Relaxed structures from a DFT study of the aqueous cleavage of the Si-O bond of Si(CH2Cl)(OH)2-OSiH3 (a cluster model of a low-k film or a silane's monolayer) by F⁻; 3 further explicit waters

They can include metastable forms and fragments. Learned potentials proposed many of the starting structures.

The reactants' complex (1 C, 1 Cl, 1 F, 13 H, 6 O and 2 Si atoms, charge -1, singlet), relaxed in B3LYP-D4 in a continuum of water:
24
pbc="F F F"
O 0.061 0.318 -1.625
Si -0.103 -1.093 -0.818
O -1.517 -1.263 -0.038
C -0.022 -2.475 -2.075
Cl 1.622 -2.556 -2.859
O 1.134 -1.258 0.251
Si 2.735 -0.984 0.507
F -2.189 0.434 1.688
O 0.134 1.376 2.401
O -2.663 2.526 0.211
O 0.097 2.532 -0.129
H 0.112 1.165 -1.095
H -1.801 -0.587 0.666
H -0.195 -3.455 -1.611
H -0.751 -2.341 -2.886
H 3.275 -0.04 -0.501
H 3.476 -2.265 0.436
H 2.893 -0.401 1.862
H 0.73 0.632 2.569
H -0.75 0.964 2.192
H -3.128 2.226 -0.585
H -2.556 1.708 0.773
H 0.286 2.166 0.768
H -0.88 2.673 -0.1

The products' complex (1 C, 1 Cl, 1 F, 13 H, 6 O and 2 Si atoms, charge -1, singlet), relaxed in B3LYP-D4 in a continuum of water:
24
pbc="F F F"
O -1.582 -0.793 -1.068
Si -0.433 -1.708 -0.336
O 0.748 -0.896 0.338
C -1.31 -2.923 0.794
Cl -2.047 -2.063 2.224
O 0.244 1.413 1.265
Si -0.579 1.593 2.679
F 0.155 -2.694 -1.508
O 1.271 1.634 -2.863
O 2.69 0.011 -1.205
O -0.943 1.826 -1.229
H -1.388 0.179 -1.176
H 0.45 0.459 0.922
H -0.621 -3.674 1.204
H -2.134 -3.446 0.288
H -0.369 2.988 3.142
H -0.084 0.652 3.717
H -2.039 1.373 2.503
H 1.769 2.46 -2.954
H 1.841 1.049 -2.298
H 1.972 -0.377 -0.618
H 3.098 -0.749 -1.646
H -0.542 1.859 -0.332
H -0.167 1.827 -1.841

An intermediate (1 C, 1 Cl, 1 F, 13 H, 6 O and 2 Si atoms, charge -1, singlet), relaxed in B3LYP-D4 in a continuum of water:
24
pbc="F F F"
O 1.802 1.248 1.261
Si 0.272 0.559 1.408
O -1.088 1.277 0.689
C 0.028 -0.918 2.587
Cl 0.47 -2.587 1.999
O 0.509 -0.364 -0.052
Si 1.811 -0.754 -0.956
F -0.029 1.571 2.84
O -1.734 -1.683 -0.859
O -0.805 2.181 -1.874
O -1.692 -0.128 -3.208
H 2.012 1.867 1.975
H -1.524 1.917 1.27
H 0.623 -0.767 3.497
H -1.026 -0.98 2.893
H 2.961 -1.227 -0.144
H 1.41 -1.851 -1.875
H 2.271 0.392 -1.785
H -1.497 -2.617 -0.965
H -0.916 -1.251 -0.507
H -0.892 1.863 -0.94
H 0.148 2.294 -2.007
H -1.751 -0.745 -2.446
H -1.363 0.705 -2.802

A reactant or product on its own (1 C, 1 Cl, 7 H, 3 O and 2 Si atoms, singlet), relaxed in B3LYP-D4 in a continuum of water:
14
pbc="F F F"
O 0.907 -0.767 2.161
Si 0.746 -0.02 0.715
O 1.87 1.166 0.806
C 1.09 -1.209 -0.687
Cl 0.921 -0.357 -2.291
O -0.747 0.593 0.526
Si -2.075 0.906 -0.398
H 0.304 -1.491 2.392
H 1.916 1.835 0.107
H 2.11 -1.614 -0.648
H 0.378 -2.046 -0.699
H -2.448 -0.3 -1.175
H -3.182 1.275 0.514
H -1.789 2.029 -1.321

A reactant or product on its own (1 C, 1 Cl, 1 F, 4 H, 2 O and 1 Si atoms, singlet), relaxed in B3LYP-D4 in a continuum of water:
10
pbc="F F F"
O -1.12 1.315 0.65
Si 0.153 0.337 0.421
O 0.189 -0.768 1.616
F 1.524 1.192 0.48
C 0.08 -0.358 -1.301
Cl -1.366 -1.434 -1.521
H -1.368 1.624 1.535
H 0.928 -1.391 1.695
H 0.971 -0.961 -1.524
H 0.007 0.443 -2.05
